Relaxed structures from a DFT study of an adatom of Ni on free-standing monolayer 1T-HfSe2

They can include metastable forms and reference structures, such as a clean host or a free molecule. Learned potentials proposed many of the starting structures, and made any amorphous part.

A slab (Hf36NiSe72, charge +1, net moment 1 μB), relaxed in HSE06:
109
Lattice="22.623 0 0 -11.3115 19.5921 0 0 0 19" pbc="T T F"
Se 1.929 1.114 7.507
Se 16.944 1.107 7.543
Se 20.702 1.108 7.491
Se 0.006 4.342 7.548
Se 18.813 4.368 7.525
Se -1.889 7.619 7.526
Se 1.896 7.618 7.542
Se 16.949 7.618 7.54
Se -3.774 10.882 7.527
Se 0.006 10.887 7.53
Se 3.78 10.884 7.548
Se 15.072 10.87 7.541
Se -5.657 14.146 7.526
Se 9.43 14.121 7.545
Se 13.189 14.109 7.526
Se -1.88 14.153 7.529
Se 1.892 14.154 7.538
Se 5.664 14.15 7.549
Se -7.548 17.426 7.547
Se -3.766 17.425 7.541
Se 0.004 17.424 7.547
Se 3.775 17.422 7.549
Se 11.31 17.374 7.491
Se 5.675 1.108 7.558
Se 9.43 1.1 7.566
Se 13.192 1.097 7.562
Se 3.797 4.361 7.559
Se 7.545 4.356 7.582
Se 11.305 4.356 7.578
Se 15.064 4.357 7.561
Se 5.667 7.617 7.567
Se 9.424 7.613 7.579
Se 13.184 7.612 7.566
Se 7.546 10.876 7.563
Se 11.305 10.867 7.562
Se 7.559 17.426 7.566
Hf 0.006 0.003 8.875
Hf 3.826 0.014 9.087
Hf 11.311 -0.002 9.117
Hf 15.059 -0.001 9.116
Hf 18.797 0.033 9.077
Hf 1.926 3.305 9.088
Hf 5.681 3.28 9.145
Hf 9.433 3.268 9.143
Hf 13.185 3.27 9.134
Hf 16.934 3.286 9.12
Hf 20.681 3.31 9.051
Hf -0.004 6.548 9.084
Hf 7.546 6.535 9.144
Hf 11.309 6.529 9.143
Hf 15.071 6.537 9.121
Hf -3.783 6.556 9.091
Hf 3.778 6.553 9.119
Hf -5.655 9.796 9.092
Hf -1.883 9.804 9.08
Hf 1.883 9.804 9.093
Hf 5.654 9.796 9.118
Hf 9.424 9.784 9.135
Hf 13.197 9.783 9.122
Hf -7.525 13.038 9.091
Hf 7.528 13.042 9.117
Hf 11.313 13.021 9.121
Hf -3.762 13.059 9.08
Hf 0.002 13.063 9.091
Hf 3.767 13.063 9.099
Hf -5.642 16.314 9.083
Hf -1.88 16.321 9.092
Hf 1.884 16.323 9.099
Hf 5.65 16.324 9.102
Hf 9.427 16.262 9.078
Hf 13.208 16.255 9.05
Hf -3.748 19.587 9.117
Se -0.035 2.23 10.635
Se 18.86 2.184 10.645
Se -1.895 5.447 10.635
Se -3.766 8.714 10.649
Se -0.005 8.709 10.647
Se -5.647 11.973 10.649
Se -1.886 11.973 10.644
Se -7.541 15.228 10.635
Se -3.772 15.233 10.646
Se 11.321 15.242 10.645
Se -9.396 18.447 10.633
Se 9.424 18.504 10.64
Se 3.752 2.166 10.665
Se 7.54 2.166 10.692
Se 11.313 2.167 10.691
Se 15.083 2.175 10.68
Se 1.876 5.446 10.656
Se 5.646 5.447 10.693
Se 9.425 5.441 10.702
Se 13.201 5.444 10.691
Se 16.973 5.451 10.668
Se 3.76 8.716 10.672
Se 7.533 8.713 10.692
Se 11.315 8.71 10.692
Se 15.092 8.713 10.672
Se 1.882 11.975 10.654
Se 5.65 11.978 10.673
Se 9.425 11.975 10.681
Se 13.208 11.973 10.668
Se 0 15.235 10.654
Se 3.774 15.241 10.661
Se 7.552 15.243 10.658
Se -5.656 18.494 10.655
Se -1.883 18.491 10.671
Se 1.887 18.496 10.672
Se 5.665 18.512 10.658
Ni 0.04 0.022 11.509

A slab (Hf36NiSe72, net moment 2 μB), relaxed in HSE06:
109
Lattice="22.623 0 0 -11.3115 19.5921 0 0 0 19" pbc="T T F"
Se 5.657 1.089 7.707
Se 9.421 1.084 7.712
Se 13.196 1.084 7.708
Se 16.959 1.091 7.701
Se 0 4.346 7.735
Se 3.762 4.348 7.721
Se 18.86 4.349 7.713
Se 7.535 4.351 7.711
Se 11.307 4.351 7.701
Se 15.08 4.352 7.702
Se -1.881 7.619 7.717
Se 1.884 7.619 7.721
Se 5.652 7.621 7.718
Se 9.422 7.62 7.707
Se 13.195 7.618 7.702
Se 16.97 7.621 7.707
Se -3.769 10.889 7.718
Se 0.002 10.886 7.719
Se 3.772 10.891 7.725
Se 7.542 10.897 7.725
Se 11.31 10.875 7.701
Se 15.081 10.894 7.714
Se -1.886 14.149 7.723
Se 1.891 14.149 7.726
Se -5.663 14.155 7.738
Se 5.667 14.157 7.746
Se -3.781 17.411 7.723
Se 0 17.411 7.719
Se 3.782 17.409 7.726
Se 1.862 1.074 7.76
Se 20.758 1.073 7.758
Se 9.43 14.178 7.769
Se 13.193 14.176 7.761
Se -7.566 17.402 7.763
Se 7.568 17.404 7.769
Se 11.311 17.414 7.801
Hf 3.82 0.029 9.244
Hf 18.796 0.032 9.241
Hf 11.311 12.994 9.242
Hf -0.002 0.028 9.336
Hf 11.309 0 9.266
Hf 15.06 -0.002 9.282
Hf -1.891 3.277 9.295
Hf 1.887 3.275 9.3
Hf 5.661 3.281 9.285
Hf 9.425 3.264 9.269
Hf 13.193 3.266 9.264
Hf 16.958 3.284 9.274
Hf -3.771 6.533 9.267
Hf 0 6.533 9.28
Hf 3.769 6.532 9.275
Hf 7.54 6.528 9.265
Hf 11.31 6.527 9.263
Hf 15.08 6.529 9.255
Hf -5.654 9.794 9.267
Hf -1.884 9.797 9.276
Hf 1.886 9.797 9.281
Hf 5.654 9.797 9.278
Hf 9.414 9.777 9.282
Hf 13.209 9.777 9.275
Hf -7.534 13.051 9.298
Hf -3.769 13.06 9.282
Hf 0.001 13.062 9.282
Hf 3.771 13.062 9.29
Hf 7.537 13.056 9.308
Hf -9.404 16.312 9.339
Hf -5.646 16.323 9.302
Hf -1.885 16.325 9.278
Hf 1.886 16.325 9.279
Hf 5.65 16.326 9.309
Hf 9.419 16.322 9.347
Hf -3.754 19.589 9.286
Se 3.78 2.173 10.837
Se 7.544 2.179 10.837
Se 11.311 2.177 10.823
Se 15.076 2.183 10.83
Se 18.834 2.185 10.83
Se 5.658 5.447 10.837
Se 9.426 5.442 10.822
Se 13.197 5.442 10.818
Se 16.962 5.45 10.826
Se -1.89 5.452 10.84
Se 1.885 5.45 10.844
Se -3.773 8.706 10.831
Se -0.001 8.709 10.837
Se 3.771 8.706 10.839
Se 7.539 8.701 10.836
Se 11.313 8.699 10.83
Se 15.086 8.699 10.827
Se -5.65 11.964 10.842
Se -1.885 11.971 10.837
Se 1.884 11.972 10.842
Se 9.438 11.958 10.839
Se 13.194 11.951 10.831
Se -3.764 15.234 10.847
Se -0.001 15.239 10.84
Se -5.656 18.514 10.839
Se -1.88 18.503 10.838
Se 1.879 18.505 10.837
Se 5.651 18.521 10.84
Se -0.004 2.194 10.884
Se 5.651 11.966 10.851
Se -7.53 15.227 10.887
Se 3.763 15.238 10.851
Se 7.533 15.233 10.893
Se -9.341 18.557 10.946
Se 11.327 15.096 10.964
Se 9.317 18.589 10.96
Ni 11.278 17.39 11.299

A slab (Hf36NiSe72, charge +2, net moment 2 μB), relaxed in r2SCAN+rVV10:
109
Lattice="22.5286 0 0 -11.2643 19.5103 0 0 0 19" pbc="T T F"
Se 1.93 1.114 7.521
Se 20.598 1.114 7.519
Se 11.264 17.281 7.52
Se 5.675 1.117 7.611
Se 16.853 1.117 7.609
Se 0.001 4.317 7.609
Se 3.805 4.356 7.611
Se 18.724 4.356 7.608
Se -1.89 7.582 7.614
Se 1.892 7.583 7.615
Se -3.767 10.832 7.624
Se 0.001 10.836 7.606
Se 3.769 10.832 7.625
Se 9.394 14.037 7.611
Se 13.134 14.037 7.61
Se -5.643 14.082 7.615
Se -1.879 14.093 7.606
Se 1.881 14.093 7.607
Se 5.644 14.081 7.616
Se -7.525 17.352 7.61
Se -3.752 17.357 7.615
Se 0 17.358 7.625
Se 3.752 17.357 7.616
Se 7.525 17.351 7.61
Se 9.395 1.102 7.652
Se 13.134 1.102 7.651
Se 7.529 4.347 7.666
Se 11.264 4.344 7.679
Se 14.999 4.348 7.665
Se 5.652 7.586 7.652
Se 9.394 7.584 7.679
Se 13.135 7.584 7.679
Se 16.878 7.586 7.651
Se 7.521 10.824 7.652
Se 11.264 10.816 7.666
Se 15.008 10.824 7.651
Hf -0.001 0 8.817
Hf 3.84 0.035 9.105
Hf 18.687 0.036 9.103
Hf 1.951 3.308 9.105
Hf 20.578 3.308 9.102
Hf 0.001 6.524 9.15
Hf 9.375 16.166 9.105
Hf 13.154 16.167 9.104
Hf 11.264 -0.002 9.204
Hf 5.677 3.277 9.222
Hf 9.401 3.259 9.239
Hf 13.128 3.259 9.239
Hf 16.852 3.278 9.219
Hf -3.769 6.537 9.195
Hf 3.77 6.536 9.196
Hf 7.523 6.512 9.239
Hf 15.006 6.512 9.238
Hf 9.387 9.74 9.239
Hf 13.143 9.74 9.239
Hf -5.63 9.757 9.203
Hf -1.872 9.765 9.164
Hf 1.874 9.765 9.166
Hf 5.631 9.756 9.205
Hf -7.488 12.978 9.196
Hf -3.744 13.006 9.165
Hf 0 13.007 9.163
Hf 3.745 13.006 9.167
Hf 7.488 12.978 9.198
Hf 11.265 12.955 9.221
Hf -5.614 16.249 9.151
Hf 5.614 16.248 9.151
Hf -1.871 16.25 9.166
Hf 1.872 16.25 9.166
Hf -3.719 19.506 9.197
Hf 3.719 19.507 9.196
Hf 11.265 6.504 9.251
Se -0.001 2.164 10.679
Se 3.731 2.154 10.702
Se 18.797 2.155 10.7
Se -1.866 5.393 10.712
Se 1.867 5.394 10.714
Se 0 8.661 10.722
Se -1.874 11.925 10.725
Se 1.874 11.925 10.726
Se -7.526 15.198 10.714
Se -3.763 15.18 10.723
Se 0 15.171 10.726
Se 3.763 15.18 10.724
Se 7.527 15.198 10.715
Se 11.264 15.202 10.702
Se -9.393 18.429 10.68
Se -5.66 18.43 10.714
Se 5.66 18.431 10.714
Se 9.389 18.429 10.679
Se 7.505 2.155 10.773
Se 11.265 2.152 10.786
Se 15.025 2.155 10.772
Se 5.618 5.422 10.773
Se 9.384 5.418 10.801
Se 13.146 5.418 10.801
Se 16.912 5.422 10.771
Se -3.737 8.675 10.751
Se 3.738 8.675 10.752
Se 7.496 8.679 10.786
Se 11.265 8.676 10.801
Se 15.034 8.679 10.785
Se -5.62 11.935 10.752
Se 5.62 11.935 10.753
Se 9.378 11.934 10.774
Se 13.151 11.934 10.773
Se -1.882 18.41 10.752
Se 1.882 18.411 10.752
Ni -0.002 0.001 11.481

A slab (Hf36NiSe72, charge +2, net moment 2 μB), relaxed in rev-vdW-DF2:
109
Lattice="22.4991 0 0 -11.2495 19.4848 0 0 0 19" pbc="T T F"
Se 1.857 1.074 7.837
Se 5.616 1.084 7.817
Se 9.374 1.084 7.808
Se 13.133 1.083 7.816
Se 16.893 1.074 7.837
Se 20.624 1.083 7.81
Se -0.016 4.318 7.837
Se 3.757 4.334 7.805
Se 7.498 4.33 7.812
Se 11.251 4.33 7.812
Se 14.994 4.333 7.804
Se 18.766 4.318 7.837
Se -1.875 7.566 7.821
Se 1.872 7.569 7.817
Se 5.624 7.576 7.813
Se 9.374 7.577 7.813
Se 13.125 7.576 7.811
Se 16.878 7.57 7.816
Se -3.748 10.821 7.806
Se -0.002 10.821 7.806
Se 3.751 10.824 7.809
Se 7.5 10.826 7.812
Se 11.248 10.826 7.812
Se 14.998 10.824 7.808
Se -5.627 14.076 7.806
Se -1.875 14.072 7.802
Se 1.877 14.076 7.806
Se 5.63 14.079 7.817
Se 9.374 14.065 7.805
Se 13.119 14.079 7.817
Se -7.509 17.325 7.821
Se -3.755 17.32 7.806
Se 0.004 17.32 7.806
Se 3.759 17.325 7.821
Se 7.502 17.34 7.837
Se 11.247 17.34 7.837
Hf -0.002 0.001 9.418
Hf 3.758 -0.001 9.403
Hf 14.991 -0.002 9.403
Hf 18.752 0.001 9.419
Hf -1.874 3.245 9.418
Hf 5.64 3.245 9.4
Hf 9.375 3.25 9.387
Hf 13.109 3.245 9.399
Hf 1.91 3.268 9.35
Hf 16.84 3.267 9.351
Hf -3.752 6.502 9.403
Hf 0.003 6.503 9.404
Hf 3.756 6.51 9.401
Hf 7.503 6.497 9.393
Hf 11.247 6.497 9.393
Hf 14.994 6.509 9.399
Hf -5.622 9.748 9.38
Hf -1.875 9.744 9.388
Hf 1.872 9.748 9.381
Hf 5.626 9.742 9.388
Hf 9.375 9.739 9.393
Hf 13.123 9.741 9.387
Hf -7.494 12.989 9.381
Hf -3.748 12.991 9.379
Hf -0.002 12.991 9.379
Hf 3.743 12.989 9.381
Hf 7.489 12.978 9.4
Hf 11.26 12.978 9.399
Hf -9.369 16.231 9.403
Hf -5.624 16.237 9.388
Hf -1.875 16.235 9.379
Hf 1.873 16.237 9.387
Hf 5.619 16.231 9.403
Hf 9.375 16.197 9.35
Hf -3.746 19.48 9.381
Hf -0.004 19.48 9.381
Se 3.751 2.173 10.967
Se 7.504 2.159 10.968
Se 11.246 2.159 10.967
Se 14.998 2.173 10.967
Se -1.875 5.409 10.987
Se 1.882 5.409 10.968
Se 5.627 5.413 10.968
Se 9.375 5.41 10.967
Se 13.123 5.413 10.967
Se 16.867 5.409 10.967
Se -3.751 8.664 10.97
Se 0.001 8.665 10.97
Se 3.747 8.666 10.968
Se 7.498 8.661 10.968
Se 11.252 8.661 10.967
Se 15.002 8.666 10.967
Se -5.623 11.908 10.96
Se -1.875 11.91 10.959
Se 1.873 11.909 10.96
Se 5.618 11.907 10.968
Se 9.375 11.905 10.967
Se 13.131 11.907 10.967
Se 11.243 15.15 10.967
Se -7.496 15.152 10.97
Se -3.748 15.154 10.959
Se -0.002 15.154 10.959
Se 3.746 15.152 10.97
Se 7.506 15.15 10.967
Se -9.378 18.404 10.987
Se -5.62 18.401 10.97
Se -1.875 18.4 10.96
Se 1.87 18.401 10.969
Se 5.627 18.404 10.987
Se 0.098 2.222 11.063
Se 18.652 2.221 11.064
Se 9.374 18.289 11.064
Ni 20.622 1.081 11.198

A slab (Hf36NiSe72, charge +1, net moment 1 μB), relaxed in rev-vdW-DF2:
109
Lattice="22.4991 0 0 -11.2495 19.4848 0 0 0 19" pbc="T T F"
Se 1.853 1.069 7.85
Se 5.624 1.082 7.806
Se 9.37 1.081 7.803
Se 13.129 1.081 7.802
Se 16.876 1.082 7.806
Se 0 4.316 7.828
Se 3.74 4.319 7.817
Se 7.497 4.326 7.803
Se 11.248 4.327 7.802
Se 15.002 4.326 7.802
Se 18.758 4.319 7.816
Se -1.872 7.573 7.804
Se 1.872 7.573 7.805
Se 5.621 7.577 7.802
Se 9.376 7.582 7.801
Se 13.122 7.582 7.801
Se 16.877 7.578 7.801
Se -3.752 10.83 7.804
Se 0 10.825 7.798
Se 3.752 10.83 7.805
Se 7.502 10.836 7.816
Se 11.25 10.828 7.806
Se 14.995 10.836 7.815
Se -5.637 14.079 7.828
Se -1.88 14.073 7.806
Se 1.88 14.072 7.806
Se 5.636 14.079 7.828
Se 9.376 14.097 7.85
Se 13.123 14.099 7.85
Se -7.521 17.309 7.849
Se -3.763 17.315 7.818
Se -0.001 17.317 7.805
Se 3.761 17.315 7.818
Se 7.521 17.309 7.85
Se 11.248 17.318 7.826
Se 20.647 1.068 7.85
Hf 3.769 0.009 9.363
Hf 11.248 0.001 9.374
Hf 18.726 0.009 9.363
Hf 1.879 3.249 9.412
Hf 13.123 3.25 9.378
Hf 20.62 3.248 9.41
Hf 5.625 3.255 9.392
Hf 9.378 3.25 9.381
Hf 16.874 3.256 9.392
Hf -3.749 6.498 9.377
Hf -0.001 6.49 9.386
Hf 3.747 6.499 9.379
Hf 7.499 6.491 9.372
Hf 11.25 6.495 9.376
Hf 14.998 6.492 9.371
Hf -5.622 9.742 9.377
Hf -1.874 9.741 9.375
Hf 1.872 9.741 9.375
Hf 5.621 9.743 9.377
Hf 9.364 9.733 9.39
Hf 13.134 9.735 9.391
Hf -7.5 12.987 9.409
Hf -3.752 12.988 9.387
Hf -0.002 12.987 9.377
Hf 3.749 12.988 9.388
Hf 7.497 12.988 9.41
Hf 11.247 12.96 9.363
Hf -5.62 16.239 9.413
Hf -1.873 16.233 9.381
Hf 1.873 16.233 9.38
Hf 5.621 16.237 9.412
Hf 9.385 16.242 9.447
Hf 13.115 16.241 9.448
Hf -3.741 19.483 9.391
Hf 3.738 19.482 9.39
Hf 11.249 19.475 9.449
Se -0.002 2.167 10.999
Se 3.764 2.168 10.97
Se 7.502 2.165 10.958
Se 11.249 2.163 10.953
Se 14.994 2.166 10.957
Se 18.733 2.169 10.969
Se -1.878 5.421 10.968
Se 1.876 5.42 10.969
Se 5.627 5.42 10.957
Se 9.373 5.413 10.952
Se 13.125 5.413 10.951
Se 16.871 5.42 10.956
Se -3.749 8.66 10.953
Se -0.001 8.663 10.954
Se 3.747 8.66 10.954
Se 7.495 8.656 10.956
Se 11.248 8.653 10.956
Se 15.004 8.655 10.955
Se -5.619 11.899 10.968
Se -1.873 11.904 10.954
Se 1.872 11.905 10.955
Se 5.618 11.899 10.969
Se 9.38 11.893 10.969
Se 13.119 11.892 10.968
Se -7.498 15.148 10.998
Se 7.494 15.149 10.998
Se -3.743 15.151 10.97
Se -0.001 15.151 10.957
Se 3.741 15.152 10.97
Se -5.617 18.413 10.97
Se -1.869 18.401 10.958
Se 1.869 18.401 10.958
Se 5.616 18.413 10.97
Se 11.249 15.035 11.078
Se -9.271 18.461 11.073
Se 9.27 18.46 11.076
Ni 11.248 17.318 11.202

A slab (Hf36NiSe72), relaxed in rev-vdW-DF2:
109
Lattice="22.4991 0 0 -11.2495 19.4848 0 0 0 19" pbc="T T F"
Se 5.617 1.077 7.817
Se 9.368 1.077 7.801
Se 13.13 1.077 7.801
Se 16.882 1.078 7.816
Se 3.733 4.324 7.833
Se 7.492 4.327 7.801
Se 11.25 4.33 7.795
Se 15.007 4.327 7.801
Se 18.767 4.324 7.833
Se -1.87 7.577 7.832
Se 1.869 7.576 7.831
Se 5.614 7.583 7.815
Se 9.373 7.585 7.801
Se 13.126 7.586 7.802
Se 16.885 7.583 7.816
Se -3.748 10.83 7.832
Se 0 10.825 7.831
Se 3.748 10.83 7.831
Se 7.497 10.842 7.832
Se 11.25 10.834 7.816
Se 15.003 10.843 7.834
Se -1.879 14.068 7.832
Se 1.878 14.068 7.831
Se -3.764 17.308 7.834
Se 0 17.308 7.816
Se 3.764 17.308 7.832
Se 1.848 1.071 7.873
Se 20.651 1.071 7.872
Se 0 4.319 7.855
Se -5.634 14.078 7.855
Se 5.634 14.078 7.854
Se 9.372 14.102 7.872
Se 13.128 14.101 7.873
Se -7.523 17.303 7.873
Se 7.523 17.303 7.872
Se 11.25 17.32 7.852
Hf 3.759 0.004 9.382
Hf 11.25 0.002 9.372
Hf 18.742 0.005 9.381
Hf 1.878 3.244 9.435
Hf 9.374 3.247 9.368
Hf 13.124 3.247 9.368
Hf 20.621 3.245 9.436
Hf 5.623 3.253 9.393
Hf 16.876 3.252 9.392
Hf -3.749 6.496 9.398
Hf 0 6.491 9.413
Hf 3.749 6.495 9.398
Hf 7.501 6.494 9.371
Hf 11.249 6.495 9.369
Hf 14.998 6.494 9.372
Hf -5.624 9.743 9.399
Hf -1.874 9.742 9.407
Hf 1.874 9.743 9.406
Hf 5.624 9.742 9.398
Hf 9.369 9.742 9.393
Hf 13.13 9.741 9.394
Hf -3.753 12.991 9.414
Hf 0 12.989 9.406
Hf 3.753 12.992 9.412
Hf 7.503 12.988 9.434
Hf 11.25 12.98 9.381
Hf 14.995 12.989 9.436
Hf -5.626 16.24 9.436
Hf -1.875 16.236 9.399
Hf 1.874 16.236 9.398
Hf 5.625 16.242 9.435
Hf -3.746 19.48 9.393
Hf 3.747 19.48 9.392
Hf 9.389 16.245 9.484
Hf 13.109 16.246 9.485
Hf 11.249 19.467 9.484
Se 11.249 2.167 10.944
Se 9.376 5.411 10.944
Se 13.123 5.411 10.944
Se 0 2.176 11.024
Se 3.774 2.171 10.983
Se 7.508 2.17 10.955
Se 14.991 2.17 10.955
Se 18.725 2.17 10.982
Se -1.88 5.422 10.99
Se 1.88 5.422 10.99
Se 5.635 5.416 10.961
Se 16.864 5.416 10.961
Se 7.501 8.648 10.961
Se 11.249 8.65 10.955
Se 14.998 8.649 10.962
Se -3.752 8.658 10.977
Se 0 8.662 10.982
Se 3.752 8.659 10.976
Se -5.619 11.897 10.991
Se -1.873 11.906 10.982
Se 1.873 11.906 10.981
Se 5.619 11.898 10.989
Se 9.381 11.884 10.982
Se 13.117 11.884 10.983
Se -7.49 15.149 11.024
Se 7.49 15.149 11.023
Se -3.739 15.155 10.991
Se 0 15.157 10.976
Se 3.738 15.154 10.989
Se -5.608 18.42 10.983
Se -1.866 18.409 10.961
Se 1.866 18.409 10.96
Se 5.608 18.42 10.982
Se 11.25 15.028 11.096
Se -9.265 18.466 11.097
Se 9.264 18.466 11.096
Ni 11.249 17.32 11.205

A slab (Hf36NiSe72, charge -1, net moment 1 μB), relaxed in rev-vdW-DF2:
109
Lattice="22.4991 0 0 -11.2495 19.4848 0 0 0 19" pbc="T T F"
Se 5.612 1.075 7.842
Se 9.368 1.076 7.824
Se 13.131 1.076 7.824
Se 16.887 1.075 7.842
Se 7.491 4.328 7.824
Se 11.249 4.33 7.811
Se 15.008 4.328 7.824
Se 5.613 7.584 7.842
Se 9.372 7.586 7.824
Se 13.127 7.586 7.824
Se 16.886 7.584 7.841
Se 11.249 10.839 7.842
Se 0 17.307 7.842
Se 1.851 1.071 7.898
Se 20.647 1.071 7.898
Se 0 4.32 7.88
Se 3.732 4.325 7.853
Se 18.766 4.325 7.852
Se -1.87 7.577 7.859
Se 1.87 7.577 7.859
Se -3.748 10.83 7.859
Se 0 10.825 7.858
Se 3.748 10.83 7.859
Se 7.495 10.843 7.853
Se 15.003 10.843 7.852
Se -5.633 14.077 7.88
Se -1.878 14.069 7.859
Se 1.878 14.069 7.859
Se 5.634 14.077 7.88
Se 9.373 14.099 7.898
Se 13.126 14.098 7.898
Se -7.522 17.305 7.898
Se -3.763 17.307 7.853
Se 3.763 17.307 7.853
Se 7.521 17.305 7.898
Se 11.249 17.32 7.865
Hf 3.749 -0.001 9.422
Hf 11.249 0.002 9.393
Hf 18.75 -0.001 9.422
Hf 5.621 3.246 9.416
Hf 9.373 3.247 9.389
Hf 13.127 3.247 9.389
Hf 16.879 3.246 9.416
Hf -0.001 6.488 9.44
Hf 3.751 6.49 9.427
Hf 7.501 6.494 9.393
Hf 11.25 6.498 9.389
Hf 14.998 6.494 9.392
Hf 18.747 6.49 9.427
Hf -1.877 9.741 9.434
Hf 1.876 9.74 9.434
Hf 5.63 9.742 9.426
Hf 9.374 9.747 9.416
Hf 13.125 9.747 9.416
Hf 16.869 9.743 9.427
Hf -3.756 12.992 9.44
Hf -0.001 12.992 9.434
Hf 3.752 12.992 9.44
Hf 11.248 12.992 9.422
Hf -1.878 16.242 9.427
Hf 1.878 16.242 9.427
Hf -3.753 19.482 9.415
Hf 3.752 19.482 9.416
Hf 1.876 3.239 9.46
Hf 20.624 3.238 9.46
Hf 7.505 12.994 9.461
Hf 14.99 12.994 9.46
Hf -5.632 16.241 9.46
Hf 5.631 16.241 9.46
Hf 9.391 16.247 9.509
Hf 13.107 16.247 9.509
Hf 11.249 19.465 9.51
Se 3.771 2.174 11.011
Se 7.508 2.17 10.985
Se 11.249 2.168 10.965
Se 14.991 2.17 10.986
Se 18.728 2.175 11.011
Se -1.88 5.422 11.015
Se 1.879 5.422 11.016
Se 5.638 5.416 10.986
Se 9.377 5.411 10.965
Se 13.123 5.412 10.965
Se 16.861 5.416 10.986
Se 7.503 8.647 10.986
Se 11.25 8.65 10.986
Se 14.996 8.647 10.986
Se -3.754 8.658 11.006
Se 0 8.662 11.009
Se 3.753 8.658 11.006
Se -5.619 11.898 11.015
Se -1.874 11.907 11.009
Se 1.873 11.906 11.009
Se 5.619 11.898 11.016
Se 9.377 11.884 11.011
Se 13.122 11.884 11.011
Se -3.74 15.154 11.015
Se 0 15.159 11.006
Se 3.739 15.155 11.015
Se -5.606 18.416 11.011
Se -1.866 18.412 10.986
Se 1.865 18.412 10.986
Se 5.606 18.416 11.011
Se 0 2.178 11.06
Se 11.25 15.022 11.132
Se -7.489 15.149 11.06
Se 7.489 15.149 11.06
Se -9.26 18.468 11.132
Se 9.26 18.469 11.132
Ni 11.251 17.318 11.189

A slab (Hf36NiSe72, charge -2), relaxed in rev-vdW-DF2:
109
Lattice="22.4991 0 0 -11.2495 19.4848 0 0 0 19" pbc="T T F"
Se 9.375 7.577 7.832
Se 1.856 1.073 7.924
Se 5.611 1.069 7.876
Se 9.375 1.069 7.874
Se 13.138 1.069 7.876
Se 16.893 1.073 7.925
Se 20.624 1.083 7.873
Se -0.018 4.318 7.924
Se 3.734 4.321 7.869
Se 7.494 4.323 7.851
Se 11.255 4.323 7.851
Se 15.016 4.321 7.87
Se 18.767 4.318 7.924
Se -1.875 7.566 7.91
Se 1.856 7.572 7.876
Se 5.616 7.576 7.851
Se 13.134 7.576 7.851
Se 16.893 7.572 7.876
Se -3.746 10.823 7.891
Se -0.004 10.823 7.891
Se 3.738 10.832 7.874
Se 7.496 10.833 7.851
Se 11.253 10.833 7.851
Se 15.011 10.831 7.873
Se -5.624 14.077 7.891
Se -1.875 14.072 7.887
Se 1.875 14.077 7.891
Se 5.62 14.091 7.876
Se 9.375 14.091 7.869
Se 13.129 14.091 7.876
Se -7.51 17.326 7.91
Se -3.753 17.317 7.891
Se 0.004 17.317 7.891
Se 3.76 17.326 7.911
Se 7.501 17.341 7.924
Se 11.249 17.341 7.924
Hf 5.615 3.246 9.441
Hf 9.375 3.25 9.419
Hf 13.135 3.246 9.442
Hf 3.744 6.487 9.441
Hf 7.496 6.493 9.414
Hf 11.254 6.492 9.414
Hf 15.006 6.487 9.441
Hf 5.627 9.741 9.419
Hf 9.375 9.748 9.414
Hf 13.123 9.741 9.419
Hf 7.503 12.999 9.441
Hf 11.247 12.999 9.441
Hf 3.735 0.006 9.489
Hf 7.491 0.01 9.46
Hf 11.258 0.01 9.46
Hf 15.015 0.005 9.49
Hf 18.77 0.012 9.531
Hf 22.478 0.012 9.531
Hf 1.866 3.242 9.463
Hf 16.883 3.242 9.463
Hf 20.624 3.223 9.532
Hf -0.003 6.479 9.489
Hf 18.753 6.479 9.49
Hf -1.875 9.734 9.471
Hf 1.879 9.73 9.46
Hf 16.871 9.73 9.46
Hf -3.754 12.987 9.464
Hf 0.005 12.987 9.465
Hf 3.763 12.993 9.46
Hf 14.987 12.992 9.46
Hf -5.632 16.242 9.471
Hf -1.875 16.243 9.465
Hf 1.882 16.242 9.471
Hf 5.637 16.248 9.49
Hf 9.375 16.247 9.462
Hf 13.112 16.248 9.49
Se 3.771 2.176 11.042
Se 7.509 2.177 11.016
Se 11.241 2.177 11.016
Se 14.979 2.176 11.042
Se 1.895 5.425 11.042
Se 5.633 5.417 11.018
Se 9.375 5.416 10.991
Se 13.116 5.417 11.018
Se 16.855 5.425 11.042
Se -3.753 8.668 11.045
Se 0.004 8.668 11.045
Se 3.765 8.662 11.016
Se 7.503 8.658 10.991
Se 11.247 8.658 10.991
Se 14.985 8.662 11.016
Se -5.629 11.905 11.039
Se -1.875 11.909 11.039
Se 1.879 11.905 11.039
Se 5.631 11.893 11.016
Se 9.375 11.897 11.018
Se 13.119 11.893 11.016
Se -7.494 15.148 11.045
Se 3.745 15.148 11.046
Se 7.499 15.131 11.042
Se 11.251 15.131 11.042
Se -3.748 15.154 11.039
Se -0.001 15.154 11.039
Se -5.616 18.401 11.045
Se -1.875 18.407 11.04
Se 1.866 18.401 11.046
Se -1.875 5.421 11.099
Se -9.367 18.398 11.099
Se 5.617 18.398 11.099
Ni 20.623 1.081 11.155
Se 0.122 2.235 11.168
Se 18.628 2.235 11.168
Se 9.375 18.262 11.168
